Relaxed structures: amorphous SiO2/HfO2 with an oxide layer of 75% Ag and 25% Ac

Each slab has the added oxide between SiO2 below and HfO2 above. Learned potentials melted, quenched and relaxed it. DFT then relaxed only its middle, for up to 12 steps.

A slab (Ac2Ag6Hf24O102Si24), relaxed in r2SCAN:
158
Lattice="10.5 0 0 0 10.5 0 0 0 29" pbc="T T F"
O 3.448 8.718 5.209
O 6.03 9.548 5.339
O 0.634 7.739 5.364
O 8.596 8.468 5.697
O 4.009 0.845 5.805
Si 2.166 7.961 5.935
Si 4.506 9.771 5.92
O 7.993 0.663 5.97
O 9.42 3.087 6.089
Si 7.485 9.611 6.112
O 9.349 5.873 6.181
O 2.666 6.396 6.161
O 3.148 3.468 6.273
Si 9.773 7.464 6.253
O 10.472 0.589 6.355
Si 9.185 1.55 6.649
Si 3.411 1.947 6.868
Si 9.834 4.478 6.894
Si 2.521 4.906 6.869
O 0.948 4.583 7.043
O 1.863 9.152 7.049
Si 1.078 0.036 7.411
O 2.069 1.305 7.526
O 4.611 9.432 7.518
O 7.209 9.273 7.674
O 10.144 7.732 7.83
O 8.902 1.745 8.249
O 4.399 2.02 8.165
O 3.348 5.159 8.226
O 9.188 4.302 8.383
Si 5.838 8.989 8.473
O 6.734 2.65 8.839
O 0.243 10.16 8.751
O 5.655 7.423 8.861
Si 8.309 3.052 9.046
Si 5.577 1.56 9.228
Si 10.209 8.663 9.186
O 5.804 10.414 9.348
Si 3.297 4.968 9.847
Ag 2.66 1.18 10.024
O 8.811 8.959 9.964
Si 5.875 6.533 10.236
O 0.656 7.907 10.241
O 3.011 3.471 10.304
O 4.819 5.331 10.281
O 7.393 5.969 10.306
O 8.457 3.527 10.596
O 2.184 5.921 10.565
O 5.31 1.782 10.839
O 10.017 5.627 10.977
Si 8.485 5.084 11.162
Si 0.833 6.594 11.196
O 7.646 0.497 11.272
Ag 1.201 3.197 11.372
O 5.423 7.542 11.405
Si 8.527 9.643 11.416
O 1.958 10.452 11.613
Si 6.186 0.886 11.932
O 9.917 9.919 12.185
O 7.639 8.596 12.286
O 5.385 9.986 12.264
Si 0.712 0.411 12.496
O 0.123 1.917 12.585
Ag 3.78 2.865 12.589
Si 6.023 8.513 12.55
O 8.004 5.167 12.684
Ag 2.837 8.616 12.748
O 1.035 6.925 12.756
O 6.362 1.765 13.223
O 5.716 7.868 13.971
O 1.161 0.196 14.076
Si 8.254 4.802 14.268
O 8.148 3.215 14.469
O 9.856 5.059 14.582
O 9.217 7.652 14.606
O 3.114 2.674 14.668
Ag 9.414 9.96 14.662
Hf 0.514 6.777 14.854
O 7.298 9.917 14.979
Hf 7.188 1.439 15.091
Ac 0.125 2.692 15.058
O 1.974 8.398 15.091
O 7.293 5.694 15.213
Hf 7.342 7.8 15.207
O 1.874 5.332 15.318
Si 1.702 9.953 15.465
O 5.372 1.241 15.699
Si 3.849 1.697 15.727
O 2.968 0.334 15.944
O 8.759 1.636 16.404
O 0.381 10.207 16.378
Ag 3.79 7.78 16.616
Hf 2.844 4.499 16.779
O 3.939 2.685 17.037
O 10.481 7.202 16.956
O 1.326 3.119 17.151
O 7.057 7.602 17.157
O 4.594 5.621 17.404
O 6.627 3.322 17.702
Hf 6.733 5.431 18.045
Hf 10.474 8.986 18
O 1.961 9.152 17.992
O 4.893 9.34 18.025
O 2.058 5.771 18.12
O 8.676 5.244 18.26
O 8.593 9.747 18.352
Hf 0.056 5.841 18.66
Hf 6.712 8.967 18.693
Ac 8.562 1.859 18.783
Hf 5.038 2.537 18.799
Hf 1.771 2.364 19.018
O 3.406 1.122 19.149
O 3.294 3.781 19.154
Hf 3.334 9.542 19.238
O 0.468 0.839 19.404
O 6.189 0.857 19.378
Hf 3.805 5.83 19.373
O 0.464 3.997 19.527
O 6.121 7.22 19.453
O 0.161 7.613 19.523
O 5.648 4.462 19.569
O 3.482 7.662 19.819
O 2.025 2.407 21.143
O 7.275 2.397 21.144
O 2.028 5.896 21.138
O 7.277 5.899 21.141
O 2.027 9.399 21.142
O 7.278 9.393 21.143
O 4.75 2.397 21.337
O 9.998 2.402 21.334
O 4.752 5.897 21.334
O 10.001 5.899 21.331
O 4.752 9.396 21.334
O 10.003 9.402 21.336
Hf 5.866 0.646 21.627
Hf 0.616 0.652 21.627
Hf 5.867 4.148 21.626
Hf 0.618 4.151 21.624
Hf 0.619 7.648 21.622
Hf 5.87 7.646 21.627
Hf 3.281 2.398 22.725
Hf 8.532 2.399 22.727
Hf 3.283 5.896 22.722
Hf 8.535 5.897 22.724
Hf 3.283 9.395 22.724
Hf 8.533 9.397 22.726
O 4.429 0.645 23.149
O 7.238 0.647 23.097
O 1.989 0.654 23.096
O 9.682 4.149 23.15
O 1.99 4.154 23.1
O 7.241 4.151 23.097
O 1.991 7.648 23.094
O 7.242 7.648 23.1
O 9.683 7.647 23.146
O 9.68 0.65 23.152
O 4.432 4.147 23.15
O 4.431 7.646 23.151

A slab (Ac2Ag6Hf24O102Si24), relaxed in r2SCAN:
158
Lattice="10.5 0 0 0 10.5 0 0 0 29" pbc="T T F"
O 6.463 9.793 5.319
O 0.962 0.732 5.373
O 8.982 10.395 5.38
O 3.79 0.089 5.601
O 9.45 2.54 5.621
O 8.366 7.775 5.557
O 7.145 3.904 5.7
O 9.337 5.275 5.93
Si 7.912 9.303 5.898
Si 9.97 1.032 5.98
O 4.889 5.607 6.003
O 4.597 8.189 6.047
Si 2.286 0.317 6.237
O 4.737 3.018 6.243
Si 5.062 9.721 6.157
Si 8.681 3.822 6.268
Si 5.747 4.28 6.435
Si 9.066 6.73 6.612
Si 4.341 6.861 6.908
O 0.046 7.358 6.942
O 1.889 9.407 6.948
O 2.49 1.681 7.11
O 2.732 6.909 7.253
Si 3.699 2.698 7.433
Si 1.471 7.931 7.506
O 7.829 9.237 7.532
O 9.979 0.842 7.596
O 5.452 10.163 7.696
O 8.748 3.639 7.888
O 8.011 6.479 7.871
O 3.157 4.156 7.973
O 6.177 4.528 7.986
O 5.326 6.929 8.218
O 0.675 4.201 8.612
Si 6.609 5.971 8.592
Si 6.807 9.943 8.586
O 4.516 2.015 8.652
O 7.71 0.844 8.905
Si 9.352 0.824 9.071
O 1.279 8.188 9.088
Si 9.73 3.741 9.173
Si 2.144 4.127 9.228
O 9.713 2.232 9.819
O 2.295 2.655 9.909
O 9.918 10.026 9.86
O 6.5 9.413 10.037
Si 3.633 1.756 10.094
O 6.81 6.091 10.129
O 9.354 4.821 10.298
O 2.458 5.304 10.273
Ag 4.869 7.878 10.334
Si 0.322 8.722 10.282
Ag 6.818 2.36 10.467
O 3.187 0.268 10.58
O 9.877 7.483 10.699
O 4.429 2.364 11.369
Si 9.669 6.017 11.377
Ag 6.14 4.816 11.499
O 1.317 9.159 11.486
Si 2.192 5.411 11.892
Si 2.671 9.934 11.928
Ag 7.126 10.398 11.907
O 0.6 5.634 12.101
O 3.896 8.955 12.35
O 8.401 6.011 12.363
O 3.131 6.573 12.454
O 2.727 4.039 12.55
O 5.75 7.178 12.563
Si 4.072 3.167 12.797
O 8.028 8.474 12.95
Si 7.343 7.032 13.134
O 2.315 0.293 13.246
O 5.451 3.886 13.183
Si 4.25 7.536 13.156
Ag 6.929 2.462 13.29
O 7.872 0.738 13.855
O 3.76 2.216 14.022
Si 2.995 0.911 14.604
O 7.081 6.399 14.555
Hf 8.759 9.497 14.591
O 4.108 7.535 14.724
O 4.114 0.082 15.412
O 9.423 7.689 15.382
O 10.262 10.32 15.558
O 2.032 1.366 15.844
O 7.279 9.274 15.809
Hf 7.483 7.078 16.39
Ac 6.773 1.056 16.559
Hf 3.779 7.757 16.719
O 1.99 8.576 16.672
Hf 0.055 8.072 17.011
Hf 0.339 1.002 17.134
O 8.939 1.637 17.23
O 5.669 7.043 17.332
Hf 3.465 0.671 17.371
O 8.11 5.544 17.396
O 4.602 2.263 17.676
O 4.438 9.456 17.813
O 3.353 6.231 17.93
O 8.55 8.006 17.879
O 0.347 6.486 18.064
O 0.366 2.874 18.233
O 10.327 9.76 18.187
O 1.908 0.707 18.427
O 6.979 10.254 18.625
O 7.068 2.52 18.673
Hf 9.027 2.645 19.091
Ac 1.513 4.887 19.222
Hf 5.057 6.262 19.22
Hf 8.264 6.205 19.291
Hf 8.666 9.468 19.371
Hf 5.348 2.82 19.494
O 6.551 5 19.467
Hf 5.449 9.441 19.608
O 6.682 7.771 19.714
Ag 1.655 9.238 19.697
O 4.089 4.406 19.904
O 9.406 4.517 19.927
O 4.684 0.894 19.969
O 9.299 0.887 19.992
O 4.115 7.931 20.02
O 9.441 7.784 20.121
O 2.73 2.629 21.647
O 7.982 2.641 21.626
O 2.732 6.127 21.64
O 7.984 6.139 21.623
O 2.729 9.639 21.64
O 7.982 9.645 21.626
O 0.008 2.639 21.839
O 5.255 2.639 21.829
O 0.01 6.142 21.831
O 5.256 6.137 21.82
O 0.007 9.641 21.836
O 5.253 9.641 21.824
Hf 4.135 0.889 22.126
Hf 9.392 0.891 22.118
Hf 4.138 4.387 22.125
Hf 9.393 4.391 22.114
Hf 4.139 7.887 22.117
Hf 9.394 7.891 22.115
Hf 1.473 2.636 23.231
Hf 6.727 2.642 23.211
Hf 1.475 6.136 23.225
Hf 6.726 6.141 23.206
Hf 1.475 9.637 23.227
Hf 6.723 9.642 23.209
O 2.766 0.881 23.604
O 5.574 0.891 23.645
O 8.014 0.895 23.583
O 2.765 4.386 23.599
O 5.575 4.394 23.645
O 8.014 4.395 23.578
O 2.766 7.882 23.588
O 5.575 7.891 23.639
O 8.014 7.892 23.576
O 0.323 0.888 23.655
O 0.322 4.391 23.651
O 0.324 7.889 23.652

A slab (Ac2Ag6Hf24O102Si24), relaxed in r2SCAN:
158
Lattice="10.5 0 0 0 10.5 0 0 0 29" pbc="T T F"
O 3.967 4.629 5.173
O 3.258 1.998 5.409
O 1.226 3.705 5.465
O 4.621 7.228 5.506
Si 2.859 3.557 5.768
O 6.643 5.344 5.836
Si 5.016 5.669 5.92
O 9.648 1.973 6.237
O 9.304 4.615 6.217
O 6.356 9.007 6.171
O 3.869 9.921 6.225
O 8.404 7.239 6.274
Si 10.417 3.417 6.447
Si 4.815 8.59 6.44
O 8.76 9.915 6.398
Si 8.084 5.656 6.601
Si 3.644 0.997 6.655
Si 7.81 8.662 6.803
Si 8.967 0.831 7.186
O 5.014 1.647 7.244
O 2.965 3.715 7.38
O 4.716 5.544 7.498
O 7.546 1.38 7.744
O 2.458 1.23 7.798
O 0.539 3.223 7.966
O 4.599 8.04 7.97
O 8.011 5.58 8.23
O 2.336 6.853 8.154
Si 2.073 2.758 8.332
Si 6.07 1.26 8.391
Si 3.93 6.607 8.396
O 7.625 8.585 8.436
O 9.85 0.458 8.48
O 5.637 10.237 8.76
O 10.43 6.488 8.954
O 0.984 8.976 9.045
Si 1.29 7.427 9.23
Si 9.098 5.748 9.375
Ag 3.589 10.088 9.551
O 5.889 2.183 9.746
Si 10.407 10.043 9.681
O 2.457 2.958 9.856
O 4.053 6.007 9.876
Si 7.587 9.298 9.944
O 9.218 9.092 10.271
O 7.545 0.365 10.542
O 0.693 0.448 10.723
O 8.891 5.039 10.741
O 2.001 7.402 10.684
O 6.754 8.244 10.823
Si 6.653 1.617 11.095
Si 3.322 6.593 11.21
Ag 4.221 3.599 11.296
Ag 2.501 1.454 11.486
O 6.532 5.652 11.47
O 7.4 2.984 11.608
Si 7.685 4.581 11.929
Si 6.167 7.218 11.949
O 4.519 7.439 11.871
O 5.658 0.992 12.231
O 2.688 5.479 12.16
Ag 0.095 10.405 12.617
O 4.955 4.248 13.423
O 8.245 4.777 13.394
O 6.736 7.485 13.385
Si 5.614 0.409 13.803
O 4.431 9.796 13.975
Hf 3.059 5.437 14.103
O 9.72 9.405 14.123
Ag 9.607 3.43 14.241
O 7.093 10.35 14.16
O 4.056 7.077 14.621
O 5.239 1.749 14.659
Si 4.766 3.298 14.739
O 3.152 3.542 14.949
Ag 0.443 7.635 14.93
Si 8.424 9.826 14.967
O 1.458 5.654 15.12
Si 3.978 8.669 15.151
O 0.429 2.13 15.255
Ac 6.666 6.56 15.526
O 2.504 8.934 15.755
O 8.805 0.598 15.95
O 5.435 4.093 15.996
O 8.238 8.545 15.951
O 5.254 8.67 16.15
Si 10.234 1.216 16.374
Ac 1.616 3.841 16.951
O 0.577 0.103 17.191
O 10.078 2.287 17.664
O 10.094 5.083 17.679
O 3.69 2.621 17.824
O 7.144 4.954 17.807
Hf 1.917 9.061 17.837
O 3.607 10.284 17.837
O 7.112 2.403 17.93
O 6.926 7.554 17.893
O 3.501 7.678 17.929
O 0.029 7.952 17.855
O 6.947 10.092 17.93
Hf 5.452 3.57 18.042
Hf 8.593 8.849 18.031
Hf 5.217 9.036 18.222
Hf 8.707 3.81 18.387
O 1.847 5.322 18.956
O 5.029 5.227 19.134
Hf 3.515 1.2 19.329
Hf 0.036 6.397 19.262
O 8.981 10.424 19.289
Hf 7.066 1.008 19.396
Hf 0.163 1.104 19.425
Hf 6.957 6.285 19.426
Hf 3.394 6.445 19.459
O 1.744 10.372 19.472
O 5.248 0.01 19.69
O 8.686 7.696 19.748
O 1.719 2.419 19.789
O 5.335 2.499 19.838
O 8.748 5.195 19.827
O 1.715 7.713 19.848
O 8.809 2.429 19.91
O 5.288 7.703 19.877
O 0.008 1.305 21.502
O 3.513 1.306 21.507
O 7.01 1.308 21.505
O 0.011 6.555 21.502
O 3.512 6.556 21.505
O 7.006 6.556 21.507
O 0.012 3.831 21.697
O 3.514 3.833 21.698
O 7.007 3.834 21.699
O 0.011 9.083 21.697
O 3.513 9.082 21.698
O 7.009 9.084 21.697
Hf 1.763 2.717 21.985
Hf 5.26 2.715 21.989
Hf 8.76 2.717 21.987
Hf 1.761 7.968 21.984
Hf 5.261 7.966 21.988
Hf 8.76 7.968 21.986
Hf 0.012 0.055 23.087
Hf 3.513 0.052 23.089
Hf 7.011 0.053 23.089
Hf 0.012 5.303 23.086
Hf 3.513 5.302 23.089
Hf 7.01 5.302 23.091
O 1.757 1.348 23.459
O 5.265 1.346 23.465
O 8.763 1.347 23.462
O 1.764 4.154 23.512
O 5.259 4.152 23.52
O 8.76 4.153 23.513
O 1.758 6.596 23.456
O 5.261 6.595 23.463
O 8.763 6.594 23.456
O 1.763 9.407 23.51
O 5.262 9.403 23.516
O 8.76 9.405 23.512

A slab (Ac2Ag6Hf24O102Si24), relaxed in r2SCAN:
158
Lattice="10.5 0 0 0 10.5 0 0 0 29" pbc="T T F"
O 2.502 4.258 5.072
O 5.231 5.897 5.294
O 10.445 3.09 5.49
Si 3.899 4.96 5.721
O 7.493 2.953 5.916
O 4.702 3.563 6.049
O 7.966 6.501 5.951
Si 1.437 3.488 6.085
Si 9.06 3.06 6.431
Si 6.396 6.218 6.438
O 0.376 6.528 6.464
O 2.119 2.193 6.749
O 3.147 6.063 6.694
Si 6.14 3.351 6.798
Si 9.309 6.097 6.834
O 9.16 4.525 7.075
O 5.918 7.503 7.294
O 1.319 4.409 7.445
O 6.425 4.864 7.375
Si 1.668 5.991 7.384
O 9.197 1.808 7.464
O 5.834 2.175 7.868
O 5.696 10.062 8.032
O 3.481 0.656 8.114
Si 2.323 1.757 8.302
O 9.209 6.753 8.282
Si 5.029 0.92 8.532
Si 6.169 8.598 8.453
O 7.749 8.847 8.645
O 0.892 1.212 8.823
Si 9.854 1.72 8.946
O 1.892 6.64 8.864
O 0.086 8.929 8.995
Si 9.132 8.165 9.068
O 2.925 2.777 9.432
O 9.962 3.253 9.664
O 9.021 0.685 9.814
O 5.514 7.921 9.79
O 4.981 1.26 10.13
Si 1.975 6.398 10.453
Si 0.261 8.883 10.647
Si 3.727 2.148 10.71
O 5.826 5.296 10.717
O 1.307 4.961 10.8
O 9.21 8.2 10.754
O 3.525 6.487 10.904
Si 5.112 6.763 10.865
Ag 7.769 1.72 11.027
Si 0.115 3.848 11.04
O 1.282 7.714 11.119
O 0.592 10.232 11.431
O 2.798 1.139 11.569
O 4.231 3.365 11.644
Ag 7.452 9.472 11.596
O 0.626 2.511 11.821
Si 5.67 4.144 11.902
O 9.593 4.665 12.014
Si 1.257 1.05 12.147
O 6.785 3.07 12.162
O 5.626 7.347 12.308
O 5.912 10.044 13.114
O 7.886 6.317 13.157
O 5.53 4.977 13.303
Ag 4.72 1.707 13.443
Si 9.32 5.553 13.356
Si 6.297 6.402 13.492
O 0.033 6.644 13.609
O 1.231 0.792 13.711
Ag 4.08 8.838 13.722
O 8.326 9.744 14.213
Ag 8.04 2.984 14.428
Si 6.809 10.348 14.414
O 9.255 4.666 14.696
O 2.469 7.616 14.692
Si 0.865 7.36 14.803
O 6.768 1.405 14.855
O 5.951 6.953 14.948
O 0.199 8.879 15.043
O 3.759 0.707 15.219
Hf 1.966 0.071 15.438
Si 9.124 9.159 15.522
O 6.203 9.637 15.775
O 8.464 7.763 16.021
O 0.835 6.556 16.227
O 9.093 10.312 16.648
Hf 6.391 7.848 16.69
Hf 2.812 7.14 16.912
O 2.46 9.185 16.902
O 1.534 1.138 16.983
Ac 5.419 1.258 16.99
Ag 2.292 3.991 17.132
Ac 9.178 5.322 17.106
O 4.099 5.601 17.124
O 4.605 8.062 17.787
O 6.937 6.293 17.947
O 0.309 3.863 17.977
O 4.234 3.19 18.132
O 7.101 3.668 18.052
O 7.37 8.811 18.273
Hf 5.473 4.862 18.491
Hf 2.042 10.441 18.529
O 0.238 9.409 18.595
Hf 8.779 10.302 18.625
O 2.07 7.015 18.786
O 3.951 0.6 18.911
O 7.045 0.95 18.858
O 9.324 6.72 19.305
O 9.419 1.558 19.406
Hf 7.564 2.648 19.742
Hf 0.363 3.005 19.721
O 1.734 1.483 19.765
Hf 7.405 7.538 19.777
Hf 0.41 7.844 19.771
Hf 4.12 7.928 19.797
Hf 3.612 2.399 19.859
O 5.388 6.339 19.925
O 5.622 3.55 20.242
O 2.216 3.876 20.296
O 9.097 3.925 20.309
O 5.71 8.921 20.323
O 8.969 9.036 20.318
O 2.294 9.053 20.257
O 0.396 2.593 21.926
O 3.893 2.593 21.927
O 7.395 2.595 21.925
O 0.397 7.843 21.928
O 3.895 7.843 21.929
O 7.398 7.844 21.928
O 0.402 5.12 22.123
O 3.9 5.12 22.122
O 7.401 5.122 22.12
O 0.4 10.369 22.122
O 3.899 10.369 22.123
O 7.4 10.37 22.12
Hf 2.15 4.005 22.412
Hf 5.65 4.006 22.41
Hf 9.15 4.007 22.41
Hf 2.149 9.255 22.414
Hf 5.649 9.257 22.412
Hf 9.149 9.256 22.413
Hf 0.4 1.342 23.51
Hf 3.9 1.342 23.511
Hf 7.401 1.343 23.509
Hf 0.402 6.591 23.513
Hf 3.902 6.59 23.513
Hf 7.402 6.591 23.512
O 2.151 0.194 23.937
O 5.652 0.195 23.935
O 9.15 0.194 23.936
O 2.146 2.635 23.885
O 5.647 2.636 23.881
O 9.147 2.636 23.882
O 2.153 5.443 23.938
O 5.653 5.444 23.936
O 9.151 5.445 23.936
O 2.147 7.885 23.888
O 5.648 7.886 23.884
O 9.15 7.886 23.886

A slab (Ac2Ag6Hf24O102Si24), relaxed in r2SCAN:
158
Lattice="10.5 0 0 0 10.5 0 0 0 29" pbc="T T F"
O 4.016 4.548 5.343
O 9.2 5.596 5.415
O 5.059 8.904 5.423
O 6.581 5.103 5.549
O 1.372 5.433 5.462
O 3.246 7.139 5.522
O 7.426 7.683 5.588
O 5.934 2.507 5.707
O 7.062 10.428 5.661
O 8.515 2.015 5.81
O 2.529 9.743 5.801
Si 2.9 5.617 5.93
O 0.161 3.307 5.983
Si 5.436 4.038 6.014
Si 7.759 6.128 5.997
O 0.315 0.647 6.112
Si 0.003 4.905 6.136
Si 3.629 8.592 6.094
Si 6.535 8.962 6.09
Si 7.073 1.446 6.24
Si 9.963 1.967 6.512
Si 1.467 10.311 6.886
O 5.168 4.098 7.629
O 2.956 5.472 7.555
O 7.894 6.068 7.608
O 0.84 8.974 7.604
O 10.377 5.223 7.735
O 3.792 8.636 7.73
O 6.391 8.9 7.729
O 7.075 1.338 7.859
O 2.117 0.875 7.959
O 9.82 1.981 8.133
O 5.305 6.587 8.089
O 4.625 1.343 8.438
Si 4.356 5.309 8.354
Si 5.158 8.145 8.471
Si 9.157 5.873 8.588
Si 6.07 1.818 9.013
O 9.62 7.371 9.019
Si 0.08 8.664 9.007
Si 3.211 1.078 9.183
O 9.814 10.05 9.309
O 6.569 3.331 9.382
Si 9.876 1.152 9.502
O 8.699 4.922 9.843
O 4.044 5.172 9.921
O 5.091 8.282 10.098
O 3.013 10.261 10.095
O 8.522 1.536 10.186
O 1.131 8.412 10.199
O 3.288 2.275 10.306
O 6.11 1.11 10.471
O 0.533 1.624 10.545
Si 7.4 4.166 10.485
O 6.414 5.298 11.062
Si 2.07 9.377 11.071
Si 7.429 1.546 11.33
Si 4.826 5.208 11.344
Si 4.617 8.158 11.67
O 7.548 3.141 11.763
Si 3.583 2.405 11.913
O 3.046 8.435 11.904
Si 0.811 1.331 12.145
O 1.256 10.264 12.145
O 4.253 3.9 12.152
O 4.641 6.592 12.168
O 7.65 0.515 12.479
O 4.548 1.302 12.617
O 2.094 2.276 12.573
O 5.385 9.22 12.622
O 10.127 1.591 13.2
Si 5.043 0.037 13.562
Hf 8.356 0.748 14.297
Ag 0.414 3.284 14.426
Ag 3.387 5.144 14.496
O 6.248 0.393 14.635
O 3.873 10.234 14.642
O 9.278 9.627 14.765
Ag 2.397 8.796 15.149
O 1.378 4.952 15.162
O 8.535 2.364 15.411
O 5.398 5.004 15.43
Ag 5.099 7.064 15.933
Ac 7.921 4.629 16.016
O 9.503 6.436 16.059
O 4.591 2.306 16.233
Hf 9.446 8.488 16.346
Hf 4.815 0.341 16.498
O 1.11 7.87 16.518
Ag 10.288 1.67 16.73
Hf 0.849 5.866 16.821
O 7.58 8.366 16.866
Hf 4.538 4.041 17.046
O 4.799 8.84 17.014
O 3.07 5.503 17.393
O 10.024 4.278 17.601
O 9.97 9.967 17.599
O 6.379 0.292 17.768
O 3.185 0.378 17.843
O 6.351 4.353 17.852
O 2.943 3.228 18.424
Hf 6.467 8.594 18.547
Ac 2.917 8.46 18.625
O 1.341 6.495 18.86
O 5.151 7.051 18.925
O 0.636 1.747 19.153
O 7.689 7.081 19.223
O 8.477 1.779 19.337
Hf 9.885 0.12 19.443
Hf 2.866 1.498 19.414
Hf 9.794 3.389 19.359
Hf 2.715 5.013 19.387
Ag 9.803 6.932 19.439
Hf 6.425 5.569 19.528
Hf 6.493 0.988 19.628
O 4.78 1.91 19.732
O 5.06 9.665 19.869
O 7.964 9.762 19.892
O 8.155 4.404 20.004
O 4.612 4.65 20.008
O 1.145 9.705 19.983
O 1.051 4.167 20.066
O 2.889 0.474 21.623
O 6.392 0.473 21.621
O 9.888 0.474 21.626
O 2.89 5.722 21.612
O 6.392 5.723 21.611
O 9.89 5.722 21.61
O 2.89 3.193 21.811
O 6.387 3.194 21.812
O 9.888 3.195 21.812
O 2.89 8.448 21.816
O 6.388 8.447 21.815
O 9.89 8.447 21.816
Hf 1.14 4.308 22.093
Hf 4.639 4.307 22.095
Hf 8.138 4.309 22.093
Hf 1.14 9.562 22.108
Hf 4.64 9.56 22.106
Hf 8.139 9.561 22.107
Hf 2.889 1.724 23.206
Hf 6.389 1.722 23.205
Hf 9.888 1.726 23.207
Hf 2.889 6.969 23.198
Hf 6.388 6.97 23.198
Hf 9.889 6.968 23.198
O 1.14 0.428 23.583
O 4.643 0.426 23.58
O 8.137 0.427 23.582
O 1.139 2.87 23.622
O 4.637 2.868 23.626
O 8.137 2.87 23.624
O 1.139 5.674 23.568
O 4.64 5.673 23.568
O 8.142 5.675 23.568
O 1.139 8.114 23.627
O 4.638 8.114 23.628
O 8.137 8.114 23.626

A slab (Ac2Ag6Hf24O102Si24), relaxed in r2SCAN:
158
Lattice="10.5 0 0 0 10.5 0 0 0 29" pbc="T T F"
O 6.726 3.791 5.343
O 4.233 2.712 5.413
O 1.91 1.123 5.803
O 9.252 4.657 5.84
Si 5.255 3.833 6.029
O 4.84 5.424 6.007
O 0.233 6.815 6.157
O 0.331 9.541 6.178
Si 3.357 1.663 6.33
Si 7.985 3.82 6.371
O 4.16 0.255 6.557
O 8.543 8.26 6.632
O 8.288 2.269 6.69
Si 10.364 5.351 6.795
Si 10.164 8.204 6.792
Si 1.011 0.326 6.904
O 1.026 4.237 6.938
O 6.202 9.382 7.031
O 4.175 7.852 7.163
Si 4.406 6.244 7.373
Si 4.647 9.438 7.41
O 10.489 1.35 7.61
O 2.946 2.609 7.611
O 5.408 3.419 7.625
Si 7.622 9.087 7.685
O 7.623 4.59 7.762
O 3.037 5.492 7.764
Si 8.918 1.454 7.928
Si 2.288 4.052 7.939
O 8.337 10.475 8.022
O 1.908 10.267 8.129
O 9.9 5.67 8.327
O 10.433 8.205 8.406
Si 6.268 4.406 8.615
O 5.475 5.844 8.582
O 4.267 9.809 8.952
O 7.386 8.302 9.07
O 8.599 2.178 9.326
Si 10.288 6.881 9.333
O 1.936 4.024 9.511
Si 2.795 10.19 9.486
O 6.684 3.783 10.07
O 1.162 6.523 10.056
O 3.033 1.029 10.386
O 9.083 7.164 10.49
O 2.313 9.003 10.478
Si 7.993 2.891 10.612
Si 2.009 5.249 10.567
Si 7.589 7.887 10.601
O 3.558 5.761 10.739
O 6.372 6.843 11.08
O 9.083 3.839 11.351
O 7.501 9.277 11.534
O 5.359 0.377 11.583
O 7.573 1.642 11.562
Si 4.836 6.391 11.578
Si 3.867 0.979 11.797
O 1.232 4.689 11.879
O 4.255 7.862 12.044
Si 2.784 8.686 12.011
Si 6.891 0.246 12.093
O 3.932 2.48 12.417
Si 10.405 3.801 12.408
O 5.056 5.156 12.641
O 3.109 10.226 12.611
O 0.295 2.263 12.652
O 1.786 7.799 12.836
Si 4.296 3.799 13.379
O 7.048 0.299 13.701
O 9.99 4.679 13.718
Ag 1.236 0.687 13.821
Ag 7.753 4.428 13.78
Ag 9.267 1.697 14.195
O 3.027 4.29 14.186
O 5.543 3.362 14.313
Ag 4.883 8.755 14.394
Ac 1.439 6.107 14.492
Ag 7.68 8.617 14.498
O 4.721 0.399 14.903
Ag 5.794 5.898 15.137
Hf 6.149 1.685 15.317
O 9.777 7.598 15.297
O 1.339 9.494 15.322
O 3.632 7.026 15.364
O 9.229 10.224 15.521
O 7.937 2.985 15.577
Si 10.348 9.067 15.685
Ac 3.341 10.395 16.78
O 7.058 0.987 16.992
O 4.868 2.123 17.036
O 2.119 2.116 17.127
O 7.554 5.453 17.055
O 10.083 5.179 17.169
O 5.041 8.541 17.23
Hf 8.738 3.581 17.261
O 4.908 5.069 17.293
Hf 3.824 6.88 17.331
O 7.724 8.657 17.323
O 10.246 8.892 17.346
O 9.791 1.786 17.395
O 2.332 5.323 17.454
Hf 8.705 0 17.639
Hf 8.82 6.957 17.557
Hf 3.456 3.544 17.723
O 2.324 8.037 17.92
O 7.289 3.367 18.643
Hf 0.874 1.815 18.75
Hf 6.036 1.588 18.762
Hf 0.807 5.096 18.817
Hf 6.248 5.197 18.798
Hf 6.229 8.713 18.817
O 1.979 0.113 18.862
Hf 0.961 8.939 18.958
O 7.44 6.902 19.098
O 2.062 3.485 19.228
O 10.013 3.56 19.226
O 10.257 6.954 19.18
O 4.816 10.489 19.188
O 7.355 10.467 19.185
O 10.003 0.002 19.306
O 4.79 3.417 19.308
O 4.846 6.886 19.257
O 0.707 1.723 20.939
O 5.957 1.726 20.938
O 0.705 5.214 20.94
O 5.956 5.216 20.94
O 0.703 8.714 20.936
O 5.953 8.719 20.935
O 3.429 1.716 21.139
O 8.678 1.717 21.133
O 3.427 5.214 21.139
O 8.677 5.216 21.136
O 3.424 8.712 21.133
O 8.676 8.718 21.127
Hf 4.544 3.466 21.426
Hf 9.793 3.467 21.423
Hf 4.539 6.964 21.422
Hf 9.79 6.966 21.419
Hf 4.538 10.464 21.42
Hf 9.79 10.467 21.418
Hf 1.955 1.713 22.526
Hf 7.205 1.716 22.522
Hf 1.953 5.211 22.527
Hf 7.205 5.216 22.525
Hf 1.952 8.71 22.523
Hf 7.204 8.716 22.518
O 0.66 3.466 22.901
O 5.911 3.469 22.902
O 8.352 3.465 22.946
O 0.656 6.963 22.895
O 5.909 6.971 22.893
O 8.349 6.97 22.944
O 0.656 10.468 22.892
O 3.097 10.458 22.945
O 5.908 10.47 22.892
O 8.349 10.464 22.943
O 3.103 3.462 22.952
O 3.098 6.963 22.95
